Relaxed structures: amorphous Fe44Co34B22

A learned potential made each cell by melting and quenching, and DFT then relaxed it at 0 K.

A cell of the glass, with its volume free (22 B, 34 Co and 44 Fe atoms), relaxed in r2SCAN:
100
Lattice="10.0379 0 0 0 10.0379 0 0 0 10.0379" pbc="T T T"
Co 0.188 7.843 0.04
Co 0.143 3.985 0.278
Fe 2.935 7.665 0.328
Co 6.487 0.403 0.371
Fe 3.952 0.589 0.404
Fe 1.455 9.882 0.375
B 6.431 8.285 0.499
Fe 8.976 0.066 0.681
Fe 8.103 2.497 0.76
B 3.706 2.858 0.772
Fe 5.284 6.474 0.915
Co 5.689 2.519 1.034
B 8.512 4.916 1.119
Fe 8.004 7.07 1.086
Fe 0.501 1.912 1.522
Co 0.325 5.958 1.52
Co 2.199 4.077 1.601
B 1.402 7.725 1.681
Fe 4.713 8.586 1.799
Co 2.811 1.618 2.146
Fe 4.622 4.212 2.176
Co 2.851 6.273 2.182
Co 7.21 9.199 2.221
Co 9.716 8.563 2.306
Fe 6.833 5.119 2.395
Co 2.376 9.302 2.483
Co 8.979 3.603 2.675
Co 5.002 0.624 2.835
B 6.807 7.199 2.842
Co 8.779 0.845 2.922
Fe 6.747 2.495 3.139
Fe 8.845 6.119 3.361
B 2.303 2.9 3.503
Fe 4.864 6.451 3.496
Co 0.875 4.398 3.56
Co 1.033 7.126 3.625
Co 0.613 1.906 3.941
B 7.651 4.292 4.086
Fe 3.318 4.569 4.072
Fe 5.91 8.609 4.061
Fe 4.378 2.38 4.287
B 2.787 6.471 4.274
Fe 3.54 8.416 4.315
Fe 8.387 8.49 4.326
Co 0.729 9.438 4.424
Co 7.043 0.583 4.612
Fe 2.656 0.741 4.618
Co 5.698 4.354 4.643
Co 8.487 2.493 4.822
B 9.133 0.481 4.943
Fe 6.874 6.371 4.921
B 9.743 6.888 5.263
Co 4.9 0.296 5.386
B 0.193 3.408 5.496
Fe 8.927 4.932 5.52
Fe 2.174 3.051 5.586
Fe 1.487 5.329 5.567
B 5.053 7.665 5.668
Fe 1.818 7.68 5.806
B 4.154 3.802 5.924
Fe 3.949 6.017 5.993
Fe 6.208 2.548 6.188
Fe 0.492 1.357 6.325
Fe 9.631 8.78 6.388
Co 6.525 8.692 6.513
B 1.604 9.601 6.505
Fe 3.797 1.831 6.832
Fe 8.134 0.677 6.85
B 5.846 6.574 6.917
Fe 8.06 7.04 6.911
Co 3.704 8.963 6.897
Co 8.656 2.992 6.996
Fe 0.213 6.343 7.223
B 2.231 6.236 7.335
Co 7.542 4.893 7.529
B 1.796 2.448 7.556
Fe 5.292 4.535 7.578
Fe 0.481 4.086 7.747
Fe 2.918 4.27 7.654
Fe 5.971 0.537 7.8
Co 1.615 8.133 8.143
Co 2.102 0.608 8.162
B 9.437 7.78 8.292
B 4.076 0.401 8.358
Fe 3.982 6.74 8.358
Fe 9.878 9.791 8.464
Co 7.031 2.543 8.637
Fe 7.704 8.748 8.847
Fe 9.818 1.971 8.949
Fe 4.663 2.504 8.931
Co 6.445 6.764 8.877
B 7.977 0.786 8.999
B 8.603 3.845 9.025
B 3.136 9.117 8.991
Co 5.086 8.769 9.187
Co 8.94 5.9 9.286
Co 1.662 5.744 9.352
Fe 2.079 2.711 9.616
Co 3.884 4.777 9.89
Fe 6.584 4.604 9.958

A cell of the glass, with its volume free (22 B, 34 Co and 44 Fe atoms), relaxed in r2SCAN:
100
Lattice="10.0266 0 0 0 10.0266 0 0 0 10.0266" pbc="T T T"
Fe 0.709 6.883 0.095
Fe 8.243 7.069 0.055
Co 5.885 7.074 0.246
Fe 9.456 2.182 0.562
Co 0.076 4.501 0.592
Fe 7.707 4.485 0.685
Fe 3.508 7.343 0.673
Fe 1.403 0.692 0.765
B 3.188 9.4 0.802
Fe 5.584 1.189 0.878
B 7.643 0.529 1.024
Co 2.449 5.17 0.98
Fe 5.143 4.94 1.169
B 9.518 8.104 1.496
Co 3.81 2.873 1.609
Fe 1.418 8.587 1.747
Co 5.169 9.076 1.691
B 7.088 6.299 1.758
Fe 7.486 8.455 1.842
Co 7.274 2.472 1.961
Fe 9.38 0.283 2.073
Co 9.123 6.186 2.078
Co 3.238 0.719 2.305
Fe 1.321 2.755 2.321
B 0.833 4.865 2.463
B 3.356 6.436 2.481
Fe 5.321 6.811 2.72
B 5.476 3.445 2.75
Fe 9.182 3.569 2.965
Co 7.064 0.288 3.113
Co 6.99 4.834 3.095
Fe 3.363 8.522 3.104
Fe 3.355 4.545 3.157
Fe 1.458 6.657 3.2
Co 5.133 1.533 3.446
Fe 1.306 0.262 3.549
Co 9.608 8.372 3.571
Fe 7.629 7.105 3.853
Co 9.051 1.14 4.214
Fe 2.827 2.241 4.199
Fe 5.646 8.716 4.246
Co 9.48 5.615 4.271
Fe 7.013 2.795 4.388
B 0.643 2.34 4.469
Fe 1.439 4.35 4.485
B 5.832 6.407 4.647
Fe 5.069 4.434 4.709
Fe 3.553 6.677 4.726
Co 3.677 9.923 5.072
B 9.924 9.482 5.231
B 1.305 6.293 5.343
Fe 1.609 8.285 5.27
Co 9.06 3.427 5.438
Co 6.544 0.737 5.517
Fe 7.975 9.061 5.467
Co 7.37 5.312 5.711
Fe 1.384 0.671 5.843
B 3.334 3.559 5.759
B 6.838 7.39 5.76
Fe 4.824 2.045 5.888
Co 9.205 7.203 6.043
B 2.912 1.833 6.287
Co 9.275 1.389 6.514
Co 1.352 3.039 6.477
Co 0.173 5.068 6.571
Fe 2.826 5.326 6.636
Fe 5.236 6.399 6.614
Fe 5.556 8.99 6.89
Fe 7.133 2.708 6.998
Co 5.16 4.074 7.001
B 8.297 4.384 7.225
B 1.892 9.12 7.174
Co 3.452 7.767 7.367
Co 9.933 9.245 7.373
Fe 3.485 0.28 7.462
Fe 1.139 7.062 7.47
Fe 7.666 0.151 7.656
Fe 7.436 7.646 7.766
Fe 3.342 3.01 7.98
Co 5.522 1.214 8.135
Co 1.317 1.144 8.239
Fe 9.706 3.125 8.267
B 5.27 7.388 8.428
B 9.366 1.031 8.54
Fe 6.593 5.46 8.511
B 9.478 7.66 8.467
Co 1.625 4.815 8.632
Fe 9.188 5.6 8.581
B 7.757 3.738 8.766
Co 4.132 5.575 8.878
B 2.492 6.699 9.007
Co 1.946 8.826 9.185
Co 4.518 9.13 9.291
Co 7.559 1.782 9.4
Fe 5.59 3.275 9.431
Co 6.767 9.307 9.628
Fe 3.497 1.268 9.707
Fe 9.278 9.41 9.814
B 3.563 3.871 9.881
Co 1.756 2.908 9.975

A cell of the glass, with its volume free (22 B, 34 Co and 44 Fe atoms), relaxed in r2SCAN:
100
Lattice="10.0443 0 0 0 10.0443 0 0 0 10.0443" pbc="T T T"
Fe 8.987 0.382 0.109
Fe 8.579 7.857 0.234
B 0.53 4.95 0.354
Fe 8.391 5.038 0.355
Co 4.237 2.306 0.496
B 6.178 1.53 0.709
Fe 2.158 1.062 0.827
Fe 2.202 6.399 0.755
Fe 2.28 3.842 0.93
Fe 6.422 9.003 0.864
Co 0.672 9.077 0.942
Fe 8.022 2.648 1.148
Co 4.394 4.871 1.076
Fe 3.056 8.703 1.319
B 6.391 5.07 1.573
Co 4.609 0.335 1.662
Co 9.905 6.5 1.778
B 1.297 2.41 2.052
Co 9.969 3.903 2.085
Fe 7.456 6.893 2.123
Fe 5.025 7.029 2.102
Fe 9.752 1.125 2.34
Co 8.659 8.939 2.306
Co 7.128 0.768 2.418
Fe 5.827 2.845 2.448
Co 3.31 2.57 2.698
Co 3.034 6.082 2.908
Co 1.951 0.389 3.028
Fe 7.863 4.697 2.985
Co 1.361 7.953 2.978
Co 5.142 4.892 3.453
Co 3.674 8.508 3.484
Fe 5.97 8.996 3.472
B 0.171 9.438 3.618
Fe 8.313 2.394 3.747
Fe 0.749 5.527 3.807
Co 4.379 0.692 3.917
B 7.593 8.095 3.893
Fe 1.292 3.051 4.013
B 9.462 4.017 4.099
Co 9.312 7.36 4.127
Co 6.759 6.351 4.336
Co 8.362 9.957 4.408
B 2.678 1.513 4.562
Fe 4.406 2.91 4.753
Fe 3.105 4.842 4.871
Fe 0.393 0.957 5.044
Co 6.827 3.761 5.047
Fe 2.206 7.108 5.122
Fe 4.624 7.128 5.101
Fe 6.354 1.109 5.201
Co 2.609 9.483 5.286
B 4.883 9.364 5.437
Co 8.698 5.327 5.528
B 8.456 1.573 5.625
B 0.191 6.561 5.753
Co 6.875 8.451 5.796
Fe 0.178 8.729 5.793
Fe 9.608 3.205 5.978
Fe 5.232 5.085 6.184
B 6.964 6.315 6.238
Fe 1.889 2.288 6.251
Co 1.265 4.9 6.289
B 5.498 2.899 6.431
Fe 3.935 1.12 6.483
B 3.181 5.951 6.874
Fe 8.272 0.055 6.953
Fe 7.44 2.635 7.139
Fe 3.503 3.726 7.131
Fe 8.686 7.27 7.1
Fe 3.791 8.374 7.22
Fe 1.701 0.034 7.327
Fe 1.359 7.176 7.313
Co 5.779 10.006 7.361
B 1.001 3.388 7.684
Co 5.857 7.235 7.666
Fe 7.11 4.935 7.844
Co 9.836 1.68 7.9
Fe 9.495 4.695 8.133
Fe 5.08 2.299 8.318
Co 9.877 8.996 8.391
Co 4.507 5.379 8.546
B 2.879 6.678 8.577
Co 7.372 8.747 8.62
Co 2.325 2.152 8.712
Co 1.936 4.83 8.788
B 8.199 6.426 8.859
B 5.347 8.84 8.95
Fe 3.616 0.115 9.033
Co 7.301 1.366 9.04
B 8.188 3.252 9.068
Co 2.041 8.482 9.222
B 0.979 0.469 9.261
B 3.675 3.729 9.301
Fe 0.275 6.701 9.314
B 5.564 0.474 9.527
Co 4.262 7.45 9.796
Fe 6.205 3.746 9.888
Fe 6.359 6.442 9.941
Fe 0.178 2.808 9.955

A cell of the glass, with its volume free (22 B, 34 Co and 44 Fe atoms), relaxed in r2SCAN:
100
Lattice="10.0347 0 0 0 10.0347 0 0 0 10.0347" pbc="T T T"
Co 1.16 2.903 0.129
Co 6.152 4.339 0.072
Co 9.611 9.022 0.177
Fe 2.032 8.818 0.336
Co 3.576 3.66 0.361
Fe 7.004 9.612 0.393
B 8.045 7.587 0.674
Fe 9.268 1.183 0.765
B 1.449 0.966 0.903
Fe 0.261 4.992 0.941
Fe 4.658 9.202 0.964
Co 2.299 6.553 1.148
Co 4.738 5.969 1.24
Fe 4.947 1.68 1.331
Fe 8.547 3.447 1.407
B 2.68 2.258 1.559
B 6.471 3.215 1.671
Fe 7.442 5.604 1.657
Fe 9.742 7.203 1.888
Fe 6.354 7.72 2.132
Co 2.162 4.283 2.227
Co 0.718 9.713 2.228
Co 8.305 9.238 2.292
Fe 0.633 2.442 2.427
B 1.624 7.99 2.415
Fe 7.36 1.545 2.487
Fe 4.713 3.89 2.48
Co 3.055 0.373 2.559
Fe 3.776 7.846 2.709
B 3.518 5.734 2.845
B 9.336 0.887 2.98
Co 5.75 9.941 2.968
Fe 9.509 5 3.305
Fe 7.143 3.957 3.484
Co 2.752 2.431 3.677
Co 5.545 5.785 3.7
Fe 1.544 6.229 3.655
Fe 7.868 6.833 3.847
Fe 5.078 1.969 3.941
B 7.331 8.865 3.95
B 1.218 3.836 4.021
Fe 9.706 8.545 4.209
Co 2.056 8.808 4.229
Fe 9.212 2.751 4.304
B 4.062 9.288 4.298
Co 0.849 0.854 4.357
Co 5.643 8.047 4.381
Co 8.121 0.516 4.518
Co 3.357 4.469 4.522
B 5.405 3.958 4.655
Co 3.59 6.878 4.879
B 9.586 6.551 5.038
Co 3.198 0.812 5.223
Co 6.9 2.506 5.379
B 6.521 6.657 5.515
Fe 5.657 0.211 5.577
Fe 7.866 5.013 5.593
Fe 0.384 4.741 5.705
Fe 1.492 2.555 5.929
Fe 1.414 7.126 6.002
Fe 7.7 8.443 6.012
Co 5.117 5.323 6.108
B 9.674 8.092 6.185
Co 9.846 0.194 6.339
Fe 4.51 2.938 6.344
B 7.704 0.546 6.462
Fe 3.107 8.832 6.472
Co 5.247 7.851 6.607
Fe 8.939 2.481 6.736
Fe 2.592 4.91 6.768
B 1.967 0.642 6.915
B 3.673 6.664 6.87
Co 9.204 6.421 7.146
Co 4.168 0.813 7.515
Co 6.554 1.674 7.618
Co 6.786 6.351 7.611
Fe 6.815 3.991 7.705
B 0.987 5.94 7.728
Fe 0.585 8.658 7.94
Fe 6.435 9.365 7.928
Co 0.337 4.051 7.972
Fe 2.608 2.875 8.128
B 4.665 7.047 8.311
B 2.439 9.644 8.309
Fe 8.577 0.423 8.427
Fe 2.488 7.205 8.424
Fe 4.426 5.042 8.468
Fe 0.837 1.027 8.732
Co 8.22 7.989 8.665
Co 4.243 8.901 8.802
Fe 4.914 2.657 8.876
Co 8.696 3.022 9.065
Co 2.113 5.041 9.315
B 5.315 0.609 9.39
Fe 8.319 5.511 9.363
Co 0.289 6.81 9.482
Fe 3.175 1.013 9.832
Fe 6.153 7.145 9.773
Fe 6.938 1.929 10.03
B 3.883 7.235 9.991
